Relaxed structures from a DFT study of interstitial H near the interface of Al2O3 on As-terminated In0.5Ga0.5As(001)

They can include metastable forms and reference structures, such as a clean host or a free molecule. Learned potentials proposed many of the starting structures, and made any amorphous part.

A periodic cell (Al116As112Ga48H9In48O162, charge -1), relaxed in HSE06:
495
Lattice="11.849 11.7451 0 -11.849 11.7451 0 -0.5169 -0.4714 31.2563" pbc="T T T"
As 4.156 4.722 0.194
As -10.912 12.475 0.22
As 0.937 12.479 0.22
As -3.904 13.806 0.236
As 7.945 13.81 0.234
As 4.155 16.47 0.196
As -3.725 7.733 0.27
As -3.723 19.48 0.27
As -1.196 4.829 0.388
H 5.256 5.757 0.38
As -1.197 16.58 0.393
H 5.256 17.503 0.382
As 0.668 6.498 0.488
As 0.67 18.245 0.491
As -8.383 9.357 0.63
As 3.465 9.356 0.628
As -2.244 9.685 0.645
As 9.607 9.688 0.641
In 5.79 8.72 1.548
In -0.038 2.754 1.557
In -6.058 8.723 1.55
Ga -9.183 11.481 1.61
Ga 2.662 11.478 1.608
In -0.043 14.5 1.559
Ga 8.53 11.745 1.749
In -6.116 14.697 1.676
In 5.728 14.692 1.667
Ga -3.318 11.743 1.756
Ga 2.63 5.72 1.895
Ga -2.84 5.921 1.862
In -0.147 8.606 1.882
Ga 2.63 17.464 1.899
Ga -2.841 17.671 1.871
In -0.146 20.355 1.88
As -7.726 13.067 3.008
As 4.124 13.065 3.006
As -4.466 4.405 3.111
As -1.757 13.136 3.107
As 10.092 13.137 3.102
As -4.462 16.152 3.119
As 4.19 7.196 3.173
As -4.603 10.172 3.206
As 7.249 10.174 3.198
As 4.189 18.944 3.176
As 1.427 4.112 3.287
As 1.397 10.133 3.296
As 1.42 15.861 3.289
As 1.399 21.879 3.297
As -1.702 7.279 3.504
As -1.701 19.038 3.507
In -6.189 11.678 4.643
In 5.66 11.667 4.634
Ga -3.148 14.569 4.603
Ga 8.696 14.572 4.588
In 5.715 5.726 4.693
Ga 2.807 8.639 4.682
In -0.257 11.618 4.666
In 11.593 11.622 4.661
Ga -8.986 14.475 4.691
Ga 2.852 14.468 4.682
In 5.716 17.467 4.687
Ga 2.805 20.385 4.688
In -0.119 5.642 4.766
Ga -3.195 8.743 4.764
Ga 8.649 8.751 4.771
In -0.133 17.388 4.771
As -7.717 10.163 6.141
As 4.133 10.162 6.136
As -10.426 13.034 6.122
As 1.425 13.034 6.125
As -4.548 13.119 6.087
As 7.322 13.101 6.08
As -1.813 4.234 6.158
As 4.192 4.205 6.173
As -4.564 7.22 6.162
As 1.453 7.177 6.169
As -1.806 10.176 6.193
As 10.045 10.193 6.197
As -1.834 16.003 6.163
As 4.175 15.958 6.163
As 1.447 18.924 6.172
As -4.562 18.971 6.159
In -0.163 2.779 7.596
Ga 2.809 5.704 7.611
Ga -3.169 5.75 7.612
In -6.129 8.706 7.642
In -0.173 8.665 7.616
In 5.716 8.698 7.634
Ga -9.076 11.6 7.641
Ga -3.196 11.649 7.587
Ga 2.763 11.58 7.641
Ga 8.671 11.656 7.617
In -0.173 14.542 7.573
In 5.768 14.519 7.643
Ga 2.789 17.445 7.621
In -0.187 20.408 7.614
In -6.005 14.614 7.707
Ga -3.26 17.455 7.662
As -1.741 13.029 8.994
As -4.521 4.286 9.103
As 1.415 4.261 9.073
As -1.796 7.207 9.084
As 4.16 7.167 9.077
As -10.437 10.122 9.104
As 1.428 10.102 9.114
As -4.516 10.171 9.091
As 7.33 10.173 9.088
As -7.685 13.086 9.075
As 4.153 13.057 9.1
As 10.071 13.085 9.072
As 1.403 16.003 9.079
As 4.135 18.932 9.073
As -1.822 18.963 9.065
As -4.349 15.91 9.224
In -0.189 -0.134 10.549
Ga -3.123 2.818 10.537
Ga 2.797 2.805 10.548
In -0.215 5.704 10.54
Ga 2.792 8.601 10.548
In -0.195 11.602 10.545
In -6.063 17.415 10.477
In -0.228 17.483 10.516
Ga -3.152 8.695 10.572
Ga 8.697 8.705 10.572
In -6.126 11.604 10.572
In 5.754 11.607 10.599
Ga 2.783 14.542 10.553
In 5.698 17.481 10.577
Ga 2.769 20.363 10.566
Ga -2.615 14.06 11.052
As 4.144 4.282 12.036
As -4.555 7.217 12.015
As 1.368 7.162 12.012
As 7.272 7.23 11.992
As -7.667 10.053 12.005
As -1.777 10.147 12.043
As 4.181 10.058 12.002
As -10.463 13.124 11.996
H -1.629 13.124 11.998
As 1.391 13.121 11.997
As 7.363 13.141 12.026
As 1.364 18.905 12.015
As -1.765 4.218 12.056
As 10.081 10.174 12.052
As -4.586 13.083 12.087
As 4.126 15.998 12.068
As -1.73 16.078 12.117
Ga -9.056 11.594 13.323
Ga 2.794 11.599 13.316
Ga -3.195 5.712 13.419
Ga -3.221 17.511 13.427
Ga 2.687 5.674 13.49
In -0.191 8.652 13.498
Ga -3.1 11.72 13.488
Ga 8.76 11.726 13.499
Ga 2.67 17.413 13.516
In -0.187 20.401 13.505
In -0.159 2.793 13.601
In -6.091 8.645 13.605
In 5.748 8.644 13.586
In -6.089 14.615 13.559
In -0.17 14.556 13.592
In 5.789 14.582 13.551
As -10.424 10.242 14.832
As 1.419 10.247 14.824
As -7.708 13 14.813
As 4.145 13 14.811
As -1.871 7.14 14.881
As 4.012 7.135 14.948
As -4.425 10.239 14.92
As 7.405 10.263 14.902
As -1.878 18.912 14.894
As 4.012 18.876 14.953
As 1.398 4.24 15.147
As -4.545 4.412 15.061
As -1.713 13.093 15.149
As -4.541 16.166 15.06
As -1.709 1.344 15.15
As 1.401 15.978 15.172
Ga -3.065 8.758 16.337
Ga 8.788 8.793 16.335
Ga -9.005 8.864 16.308
Ga 2.842 8.871 16.295
In -6.212 11.531 16.364
In 5.629 11.544 16.374
Ga -9.067 14.265 16.435
Ga 2.791 14.27 16.443
Ga -3.144 2.935 16.467
In -0.314 5.786 16.479
Ga -3.142 14.674 16.462
In -0.317 17.534 16.48
In 5.519 5.725 16.572
In -11.929 11.516 16.618
In -0.094 11.519 16.612
In 5.509 17.46 16.583
As -5.283 7.964 17.531
As 0.74 7.983 17.506
As 6.572 7.981 17.52
As 0.733 19.734 17.511
H -3.423 12.081 17.734
H 8.437 12.074 17.733
As -9.721 12.314 17.801
As 2.123 12.311 17.794
As -4.534 13.114 17.758
As 7.328 13.109 17.763
As 4.587 15.246 17.791
As -7.276 15.261 17.776
As -1.201 9.465 17.93
As -7.158 9.601 17.884
As 4.687 9.605 17.879
As -1.201 21.227 17.941
As -1.854 4.515 18.252
As -1.858 16.262 18.251
H 1.062 7.678 18.954
H 1.054 19.431 18.96
Al 3.009 3.96 19.448
Al 3.01 15.704 19.448
O -2.251 11.515 19.746
O 9.597 11.517 19.75
O 1.41 4.669 19.762
O -4.963 5.9 19.841
O 1.411 16.414 19.76
O -4.965 17.65 19.835
Al -0.165 3.752 19.869
Al -4.933 7.845 19.916
Al 6.917 7.849 19.91
Al -0.166 15.499 19.865
O -0.004 1.966 19.975
Al -3.208 5.716 19.979
O -0.005 13.711 19.971
Al -3.209 17.463 19.976
Al -10.281 12.799 20.089
Al 1.567 12.8 20.084
O -4.905 9.616 20.2
O 6.943 9.619 20.199
Al -4.382 13.49 20.179
Al 7.472 13.489 20.185
O -7.336 12.109 20.323
O 4.52 12.112 20.319
O -3.073 7.49 20.406
O -3.074 19.237 20.404
Al -1.448 1.058 20.507
O -2.714 2.341 20.53
Al -3.522 10.678 20.516
Al 8.328 10.678 20.52
Al -1.45 12.803 20.502
O -2.718 14.085 20.526
O 3.825 5.171 20.569
Al -6.232 10.823 20.602
Al 5.62 10.826 20.606
O 3.825 16.915 20.57
Al 4.511 13.728 20.745
O -9.103 14.254 20.678
O 2.745 14.253 20.676
O -5.739 14.545 20.71
O 6.115 14.545 20.712
Al -7.34 13.724 20.751
Al -6.369 5.75 20.884
Al 5.48 5.753 20.88
O -4.732 11.916 20.936
O 7.12 11.917 20.944
Al 2.135 5.846 21.05
Al 2.135 17.59 21.049
O -6.393 7.514 21.099
O 5.455 7.517 21.093
O -10.724 11.629 21.292
O 1.126 11.629 21.288
O 2.635 7.527 21.409
O 2.636 19.27 21.41
O -0.696 3.868 21.598
O -3.098 4.964 21.609
O 0.396 6.389 21.607
O -0.697 15.613 21.595
O -3.1 16.709 21.606
O 0.396 18.133 21.606
Al -2.012 8.257 21.663
Al -2.012 20 21.663
O -0.311 8.89 21.85
O -2.715 9.886 21.879
O 9.135 9.885 21.881
O -0.311 20.633 21.851
Al -2.507 3.328 22.021
Al -7.705 8.324 22.009
Al 4.144 8.326 22.007
O -7.117 10.042 22.009
O 4.732 10.044 22.009
Al -2.509 15.073 22.017
O -1.35 0.746 22.286
O -1.351 12.493 22.282
O -5.6 5.129 22.412
Al 1.082 7.856 22.388
Al 0.641 10.403 22.369
O -5.601 16.876 22.408
Al 1.083 19.599 22.389
Al 0.641 22.146 22.372
O 1.998 4.767 22.505
O -7.421 14.406 22.496
O 4.428 14.406 22.494
Al -5.66 15.074 22.46
Al 6.19 15.073 22.462
O 1.997 16.51 22.503
Al 0.2 4.986 22.634
Al 0.199 16.73 22.632
Al 2.719 3.192 22.707
O -4.046 14.302 22.654
O 7.805 14.301 22.657
Al 2.719 14.936 22.705
Al -3.918 5.897 22.921
Al -3.919 17.641 22.92
O -2.578 7.175 22.988
O -9.924 9.4 23.031
O 1.925 9.402 23.03
O -2.579 18.919 22.987
Al -2.115 10.864 23.22
Al 9.734 10.86 23.223
Al -0.425 1.852 23.328
O 1.248 2.432 23.294
Al -0.426 13.597 23.325
O 1.247 14.176 23.293
Al -7.053 10.982 23.572
Al 4.795 10.983 23.573
O -1.736 3.003 23.676
O -7.746 7.726 23.715
O 4.103 7.727 23.713
O -1.738 14.749 23.673
O -0.444 10.733 23.821
O -5.953 12.494 23.755
O 5.896 12.494 23.756
O -0.444 22.475 23.824
O -3.379 11.773 24.018
O 8.469 11.771 24.02
Al -4.376 13.234 24.02
Al 7.474 13.231 24.022
O 1.24 7.3 24.085
O -8.307 12.262 24.11
O 3.542 12.262 24.11
O 1.241 19.043 24.086
O -4.762 7.043 24.242
O -4.763 18.787 24.242
O -0.397 5.173 24.32
O -5.724 14.899 24.313
O 6.124 14.899 24.315
O -0.398 16.917 24.318
O -3.524 4.858 24.385
O -5.721 10.007 24.364
O 6.127 10.007 24.364
Al -7.21 13.691 24.428
Al 4.639 13.691 24.428
O -3.525 16.603 24.383
O -2.806 9.441 24.519
O 9.042 9.439 24.521
O 3.228 3.294 24.603
Al -3.046 7.72 24.623
Al -9.268 8.571 24.555
Al 2.58 8.572 24.553
O 3.228 15.04 24.601
Al -3.047 19.462 24.624
Al -6.462 7.181 24.781
Al 5.386 7.181 24.78
O -8.084 9.971 24.842
O 3.765 9.972 24.842
Al -1.882 4.291 24.899
Al -1.883 16.035 24.896
O -0.008 1.399 24.997
Al -4.143 10.45 24.95
Al 7.706 10.447 24.952
O -0.01 13.146 24.996
Al -5.169 4.642 25.093
Al -5.169 16.387 25.093
Al 1.544 2.392 25.192
Al 1.543 14.138 25.19
O 5.106 5.476 25.254
Al 0.824 6.09 25.318
O 5.107 17.222 25.255
Al 0.825 17.831 25.318
Al -11.97 11.466 25.397
Al -0.122 11.468 25.395
Al -8.822 11.451 25.663
Al 3.026 11.452 25.662
Al 3.594 4.608 25.797
O -3.949 13.415 25.81
O 7.9 13.414 25.811
Al 3.595 16.353 25.796
O 2.48 5.902 25.936
O -10.487 10.742 25.933
O 1.361 10.743 25.932
O 2.482 17.647 25.936
O -2.27 6.987 25.955
Al -6.532 9.844 25.982
Al 5.316 9.844 25.983
O -2.27 18.73 25.956
O 0.999 3.682 26.226
O 0.999 15.43 26.224
O -6.524 8.087 26.31
O 5.324 8.087 26.309
O 2.231 8.437 26.308
O -9.382 13.048 26.272
O 2.466 13.049 26.271
O -6.906 13.725 26.254
O 4.942 13.725 26.254
O 2.232 20.182 26.309
O -1.984 3.453 26.448
O -1.983 15.199 26.446
O -1.513 11.8 26.482
O 10.336 11.801 26.483
Al -2.325 1.671 26.607
O -4.741 10.245 26.585
O 7.106 10.244 26.587
Al -2.325 13.416 26.605
O -5.028 15.852 26.741
O 6.82 15.851 26.742
Al -5.294 14.09 26.753
Al 6.555 14.09 26.752
O 0.305 6.709 26.903
O -7.428 11.112 26.866
O 4.42 11.112 26.865
O 0.306 18.453 26.902
Al -1.253 7.55 27.24
Al -1.252 19.294 27.24
O -0.698 9.251 27.262
Al 1.143 9.555 27.334
O -0.698 20.995 27.262
Al 1.143 21.299 27.335
O 3.51 3.855 27.443
O 3.51 15.6 27.442
Al 2.154 6.985 27.466
Al -8.346 13.781 27.526
Al 3.502 13.781 27.526
Al 2.153 18.73 27.466
Al 1.118 3.657 27.963
Al -6.639 7.617 28.044
Al 5.21 7.616 28.044
Al -1.215 10.826 27.983
Al 10.634 10.825 27.984
Al 1.118 15.403 27.962
O 3.838 6.527 28.244
Al -4.155 10.017 28.248
Al 7.693 10.017 28.249
O 3.838 18.272 28.244
Al -2.151 3.709 28.306
Al -5.088 4.85 28.34
Al -2.151 15.455 28.304
Al -5.088 16.595 28.34
O -2.471 1.936 28.373
O -5.257 6.583 28.424
O 6.592 6.583 28.424
O -3.445 8.466 28.38
O 8.404 8.466 28.38
O -11.376 11.123 28.37
O 0.473 11.124 28.369
O -2.471 13.681 28.371
O -4.948 13.772 28.416
O 6.901 13.772 28.415
O 1.859 2.127 28.605
O 1.788 8.449 28.647
Al -7.092 11.22 28.629
Al 4.757 11.221 28.629
O 1.858 13.873 28.604
O 1.788 20.194 28.648
O -0.485 4.102 28.665
O 1.69 5.288 28.693
O -2.798 11.118 28.7
O 9.051 11.118 28.7
O -0.486 15.847 28.666
O -3.381 16.66 28.75
O 1.69 17.033 28.694
O -3.382 4.915 28.75
O -1.502 6.755 28.826
O -7.137 9.158 28.771
O 4.712 9.159 28.77
O -1.501 18.5 28.827
O -7.39 13.082 28.888
O 4.458 13.083 28.887
Al 3.62 4.889 28.965
O -5.298 11.174 28.995
O 6.551 11.174 28.996
Al 3.619 16.634 28.964
Al -3.404 6.861 29.098
Al -3.404 18.606 29.099
O -8.862 11.039 29.172
O 2.987 11.04 29.171
Al -3.854 12.55 29.195
Al 7.995 12.55 29.194
O -6.42 15.841 29.201
O 5.428 15.841 29.201
Al -0.079 5.727 29.336
Al -10.288 12.201 29.341
Al 1.561 12.202 29.341
Al -0.08 17.471 29.34
Al -8.779 9.279 29.576
Al 3.07 9.28 29.575
Al -6.177 14.1 29.688
Al 5.672 14.1 29.687
H -2.355 9.431 30.469
H -2.355 21.179 30.465
